Relaxed structures from a DFT study of one Cr atom on free-standing graphene with a divacancy whose 4 rim atoms are replaced by N

They can include metastable forms and reference structures, such as a clean host or a free molecule. Learned potentials proposed many of the starting structures, and made any amorphous part.

A slab (C66CrN4, net moment 2 μB), relaxed in r2SCAN+rVV10:
71
Lattice="14.7285 0 0 -7.3642 12.7552 0 0 0 14" pbc="T T F"
Cr -0.001 0 7.035
C 9.22 0.34 6.992
C 11.706 0.282 7.006
C 4.283 0.382 6.985
C 6.747 0.356 6.984
N 1.881 0.467 7
C 11.746 1.721 7.002
C 1.889 1.835 6.984
C 4.313 1.797 6.977
C 6.77 1.77 6.981
C 9.246 1.757 6.991
N -0.538 1.864 7.001
C 10.495 2.443 6.995
C 3.096 2.529 6.973
C 5.544 2.487 6.975
C 8.011 2.469 6.985
C 12.972 2.475 6.996
C 0.642 2.555 6.984
C -1.813 3.902 6.986
C 0.64 3.947 6.973
C 3.087 3.935 6.965
C 5.541 3.901 6.971
C 8.001 3.883 6.983
C 10.465 3.868 6.99
C -0.603 4.635 6.977
C 1.862 4.642 6.965
C 4.315 4.617 6.966
C 6.768 4.595 6.977
C 9.231 4.582 6.987
C 11.679 4.599 6.987
C -3.067 6.023 6.986
C -0.621 6.046 6.975
C 1.839 6.046 6.965
C 4.297 6.022 6.968
C 6.755 6.005 6.98
C 9.216 6.006 6.988
C -1.855 6.75 6.981
C 3.065 6.734 6.967
C 5.523 6.709 6.976
C 7.982 6.71 6.987
C 10.429 6.733 6.989
C 0.606 6.751 6.97
C 3.047 8.139 6.975
C 5.499 8.114 6.985
C 7.964 8.121 6.994
C -4.318 8.156 6.993
C -1.869 8.173 6.983
C 0.593 8.161 6.975
C 4.275 8.82 6.984
C 6.721 8.809 6.996
C -3.103 8.887 6.991
C -0.64 8.872 6.981
C 1.82 8.854 6.977
C 9.174 8.854 6.998
C 4.266 10.227 6.995
C 6.719 10.201 7.008
C -5.611 10.28 7.006
C -3.134 10.312 6.993
C -0.649 10.287 6.984
C 1.817 10.269 6.985
C 5.472 10.92 7.008
N 7.9 10.892 7.017
C -4.384 11.034 7.001
C -1.885 10.998 6.988
C 0.591 10.985 6.985
C 3.048 10.959 6.992
N 5.481 12.289 7.017
C -1.859 12.415 6.986
C 0.614 12.399 6.987
C 3.078 12.373 6.997
C -4.345 12.473 6.995

A slab (C66N4), relaxed in r2SCAN+rVV10:
70
Lattice="14.7285 0 0 -7.3642 12.7552 0 0 0 14" pbc="T T F"
N 1.859 0.408 6.865
C 1.858 1.728 6.888
N -0.574 1.812 6.865
C 0.57 2.472 6.888
C 3.07 2.477 6.944
C 12.974 2.455 6.941
C 0.613 3.896 6.943
C -4.358 12.462 6.941
C 6.742 0.336 6.994
C 9.21 0.323 7.016
C 4.276 0.359 6.962
C 9.235 1.733 7.009
C 11.733 1.705 7
C 4.295 1.769 6.958
C 6.761 1.752 6.991
C 8.001 2.447 7
C 10.495 2.42 7
C 5.533 2.468 6.978
C -1.825 3.881 6.962
C 3.068 3.891 6.965
C 5.528 3.876 6.987
C 7.99 3.866 7
C 10.459 3.854 6.991
C -0.612 4.602 6.957
C 1.838 4.601 6.965
C 4.294 4.588 6.984
C 6.761 4.576 7
C 9.224 4.566 7
C 11.668 4.581 6.985
C -3.078 6.006 6.994
C -0.627 6.024 6.978
C 1.829 6.011 6.984
C 4.287 6.004 7
C 6.75 5.993 7.013
C 9.206 5.987 7.009
C -1.861 6.73 6.991
C 0.595 6.724 6.987
C 3.058 6.713 7
C 5.516 6.706 7.016
C 7.973 6.693 7.022
C 10.423 6.711 7.006
C -4.323 8.136 7.015
C 0.585 8.141 7
C 3.052 8.129 7.016
C 5.508 8.116 7.036
C 7.958 8.115 7.043
C -1.878 8.151 7
C 1.817 8.841 7.013
C 4.277 8.826 7.036
C 9.17 8.836 7.038
C -3.114 8.863 7.009
C -0.645 8.851 7
C 1.812 10.249 7.023
C -3.149 10.297 7
C -0.655 10.27 7
C 3.051 10.948 7.043
C -4.388 11.012 7
C -1.89 10.984 6.991
C 0.584 10.965 7.009
C -1.864 12.394 6.985
C 0.603 12.381 7.007
C 3.069 12.358 7.038
C 11.704 0.255 7.059
C 6.733 8.821 7.057
C 4.276 10.24 7.057
C 6.775 10.245 7.113
C -5.629 10.262 7.059
N 7.919 10.905 7.135
C 5.487 10.989 7.112
N 5.486 12.309 7.134
